Relaxed surfaces of Li7BiS2 (C2/m)

Miller indices refer to the conventional cell with roughly a = 13.6 Å, b = 6.1 Å, c = 8.6 Å, beta = 108.4°. A slab's termination, or an adsorbate's site, needn't be the most stable one. Unless it was free, the lattice is the bulk crystal's, which may come from another functional.

A (310) slab (6 Bi, 42 Li and 12 S atoms), relaxed in r2SCAN+rVV10:
60
Lattice="8.6315 0 0 2.1526 11.095 0 0 0 24.3083" pbc="T T F"
Li 2.19 2.479 7.236
Li 8.209 4.008 7.456
Li 2.256 7.724 7.774
Li 8.316 11.038 7.902
Li 6.364 7.475 8.087
Li 4.589 3.705 8.16
Bi 8.555 1.346 8.275
Li 4.353 10.881 8.328
Bi 2.169 5.01 8.375
S 8.446 8.727 8.596
S 4.201 1.207 8.784
S 6.49 4.991 8.824
S 4.348 8.573 8.895
Li 8.495 6.432 9.273
Li 10.519 9.942 9.463
Li 6.312 2.286 9.635
Li 4.487 6.179 9.558
Li 6.442 9.861 9.639
Li 2.283 2.35 9.804
Li 8.564 3.973 9.986
Li 2.262 7.253 10.647
Li 8.409 8.723 11.022
Li 8.623 1.244 11.224
Li 4.284 1.183 11.317
Li 6.286 4.857 11.314
Li 4.502 8.66 11.328
Li 2.362 4.693 11.41
S 6.382 2.436 12.076
S 4.284 6.079 12.127
Bi 8.667 6.111 12.081
S 2.249 2.366 12.232
Bi 2.118 9.786 12.227
S 6.5 9.818 12.181
Li 6.27 0.11 12.899
Li 4.348 3.62 12.991
Li 6.282 7.237 12.98
Li 4.498 11.04 12.994
Li 8.64 3.559 13.085
Li 2.375 7.175 13.286
Li 8.522 8.645 13.661
Li 8.699 0.83 14.322
Li 6.348 2.452 14.504
Li 2.32 2.517 14.673
Li 4.342 6.037 14.669
Li 6.297 9.719 14.75
Li 8.896 5.956 14.845
Li 2.289 9.466 15.035
S 6.436 7.324 15.413
S 4.43 3.596 15.524
S 4.294 10.907 15.485
S 2.338 7.171 15.712
Bi 8.615 10.888 15.933
Bi 8.708 3.456 16.033
Li 6.431 5.016 15.98
Li 4.042 1.097 16.149
Li 4.42 8.423 16.222
Li 2.468 4.859 16.406
Li 8.528 8.174 16.535
Li 0.423 0.794 16.853
Li 6.442 2.324 17.072

A (11-2) slab (6 Bi, 42 Li and 12 S atoms), relaxed in r2SCAN+rVV10:
60
Lattice="7.529 0 0 0.3431 12.8436 0 0 0 25.1599" pbc="T T F"
Li 6.223 7.767 7.353
Li 7.693 10.037 8.097
Li 3.49 11.992 8.096
Li 3.518 7.062 8.482
Li 7.086 1.105 8.554
Li 3.345 3.067 8.643
Li 7.045 4.939 8.561
Bi 4.826 9.608 8.721
Bi 0.86 7.337 8.865
S 1.225 11.895 9.132
S 4.558 1.025 9.165
S 0.8 3.067 9.223
S 4.624 5.019 9.306
Li 6.293 11.883 9.73
Li 2.271 9.53 9.889
Li 1.921 1.104 9.962
Li 5.858 3.081 10.13
Li 2.155 5.082 10.087
Li 5.826 6.974 10.101
Li 6.932 9.264 10.708
Li 3.831 11.907 10.734
Li 4.736 1.209 11.639
Li 0.756 3.153 11.658
Li 4.497 9.186 11.743
Li 1.067 11.594 11.663
Li 4.639 5.146 11.775
Li 1.016 7.178 11.762
S 5.926 7.27 12.529
S 2.154 9.289 12.507
Bi 5.972 11.477 12.478
S 2.164 5.157 12.631
Bi 2.117 0.95 12.682
S 5.936 3.138 12.652
Li 3.592 3.241 13.416
Li 7.074 5.249 13.398
Li 3.45 7.281 13.385
Li 7.022 0.833 13.497
Li 7.333 9.274 13.502
Li 3.354 11.218 13.521
Li 4.259 0.52 14.426
Li 1.157 3.164 14.452
Li 2.231 9.346 15.03
Li 2.263 5.453 15.059
Li 5.935 7.345 15.073
Li 6.168 11.323 15.198
Li 5.818 2.897 15.271
Li 1.796 0.544 15.43
S 3.465 7.408 15.854
S 7.29 9.36 15.937
S 6.864 0.532 16.028
S 3.532 11.403 15.994
Bi 7.229 5.09 16.295
Bi 3.264 2.819 16.439
Li 4.744 9.36 16.517
Li 1.045 7.488 16.599
Li 1.003 11.322 16.606
Li 4.571 5.365 16.678
Li 4.599 0.435 17.064
Li 0.397 2.39 17.063
Li 1.866 4.66 17.807

A (100) slab (4 Bi, 28 Li and 8 S atoms), relaxed in r2SCAN+rVV10:
40
Lattice="5.9601 0 0 0 8.6315 0 0 0 26.33" pbc="T T F"
Li 0 6.504 6.541
Bi 2.98 6.496 7.186
Li 1.666 0.269 8.086
Li 4.294 0.269 8.086
Li 1.653 4.124 8.143
Li 4.307 4.124 8.143
S 2.98 2.202 8.229
Li 1.48 6.486 9.745
Li 4.48 6.486 9.745
S 0 0.104 9.825
S 0 4.261 9.972
Li 1.482 2.216 10.061
Li 4.479 2.216 10.061
Li 1.459 0.184 11.793
Li 4.501 0.184 11.793
Li 1.503 4.125 12.064
Li 4.458 4.125 12.064
Bi 2.98 6.468 12.093
S 2.98 2.137 12.185
Li 0 6.425 12.375
Li 2.98 0.054 13.955
S 0 4.342 14.145
Bi 0 0.01 14.237
Li 1.478 2.354 14.266
Li 4.483 2.354 14.266
Li 1.521 6.295 14.537
Li 4.439 6.295 14.537
Li 1.499 4.262 16.269
Li 4.462 4.262 16.269
S 2.98 2.217 16.358
S 2.98 6.375 16.505
Li 1.5 8.624 16.585
Li 4.46 8.624 16.585
S 0 4.277 18.101
Li 1.327 2.355 18.187
Li 4.633 2.355 18.187
Li 1.314 6.21 18.244
Li 4.646 6.21 18.244
Bi 0 8.614 19.144
Li 2.98 8.607 19.789
